Relaxed surfaces of WS2 (P63/mmc)

Miller indices refer to the conventional cell with roughly a = 3.2 Å, c = 12.4 Å. A slab's termination, or an adsorbate's site, needn't be the most stable one. Unless it was free, the lattice is the bulk crystal's, which may come from another functional.

A (0001) slab (4 S and 2 W atoms), relaxed in RPBE:
6
Lattice="3.17 0 0 -1.585 2.7453 0 0 0 24.1384" pbc="T T F"
S 0 1.83 6.346
W 1.585 0.915 7.933
S 0 1.83 9.52
S 1.585 0.915 14.619
W 0 1.83 16.206
S 1.585 0.915 17.793

A (0001) slab with H added as an adsorbate (1 H, 12 S and 6 W atoms, net moment 0.8 μB), relaxed in RPBE with the first 9 atoms held:
19
Lattice="0 5.4905 0 -4.7549 2.7453 0 0 0 24.1384" pbc="T T F"
S -3.17 1.83 5.096
S 0 1.83 5.096
S -1.585 4.575 5.096
W -1.585 0.915 6.683
W -3.17 3.66 6.683
W 0 3.66 6.683
S -3.17 1.83 8.27
S 0 1.83 8.27
S -1.585 4.575 8.27
S -3.016 3.271 13.322
S -4.572 6.016 13.322
S -1.417 6.045 13.356
W -4.584 4.216 14.942
W -1.417 4.182 14.866
W -3.005 6.962 14.943
S -2.979 3.32 16.509
S -4.611 6.064 16.509
S -1.417 6.165 16.639
H -1.406 1.722 17.62

A (0001) slab with H added as an adsorbate (1 H, 12 S and 6 W atoms, net moment 0.1 μB), relaxed in RPBE with the first 9 atoms held:
19
Lattice="0 5.4905 0 -4.7549 2.7453 0 0 0 24.1384" pbc="T T F"
S -3.17 1.83 5.096
S 0 1.83 5.096
S -1.585 4.575 5.096
W -1.585 0.915 6.683
W -3.17 3.66 6.683
W 0 3.66 6.683
S -3.17 1.83 8.27
S 0 1.83 8.27
S -1.585 4.575 8.27
S -1.675 1.022 13.34
S -0.081 3.784 13.34
S -3.221 3.756 13.451
W -0.111 1.961 14.906
W -1.593 4.714 14.984
W -3.237 7.358 14.984
S -1.605 1.011 16.581
S -0.035 3.729 16.582
S -2.943 3.596 16.795
H -4.096 4.261 17.119

A (0001) slab with H added as an adsorbate (1 H, 12 S and 6 W atoms, net moment 0.8 μB), relaxed in RPBE with the first 9 atoms held:
19
Lattice="0 5.4905 0 -4.7549 2.7453 0 0 0 24.1384" pbc="T T F"
S -3.17 1.83 5.096
S 0 1.83 5.096
S -1.585 4.575 5.096
W -1.585 0.915 6.683
W -3.17 3.66 6.683
W 0 3.66 6.683
S -3.17 1.83 8.27
S 0 1.83 8.27
S -1.585 4.575 8.27
S -3.218 3.61 13.371
S -0.039 3.627 13.373
S -1.614 6.355 13.374
W -0.036 1.843 14.996
W -1.676 4.5 14.997
H -0.044 5.444 14.996
W -3.16 7.25 14.996
S -3.219 3.61 16.621
S -0.038 3.627 16.619
S -1.614 6.357 16.618

A (0001) slab (12 S and 6 W atoms), relaxed in RPBE with the first 9 atoms held:
18
Lattice="0 5.4905 0 -4.7549 2.7453 0 0 0 24.1384" pbc="T T F"
S -3.17 1.83 5.096
S 0 1.83 5.096
S -1.585 4.575 5.096
W -1.585 0.915 6.683
W -3.17 3.66 6.683
W 0 3.66 6.683
S -3.17 1.83 8.27
S 0 1.83 8.27
S -1.585 4.575 8.27
S -2.994 3.245 13.277
S -4.579 5.99 13.277
S -1.409 5.99 13.277
W -4.579 4.16 14.865
W -1.409 4.16 14.865
W -2.994 6.905 14.865
S -2.994 3.245 16.453
S -4.579 5.99 16.453
S -1.409 5.99 16.453
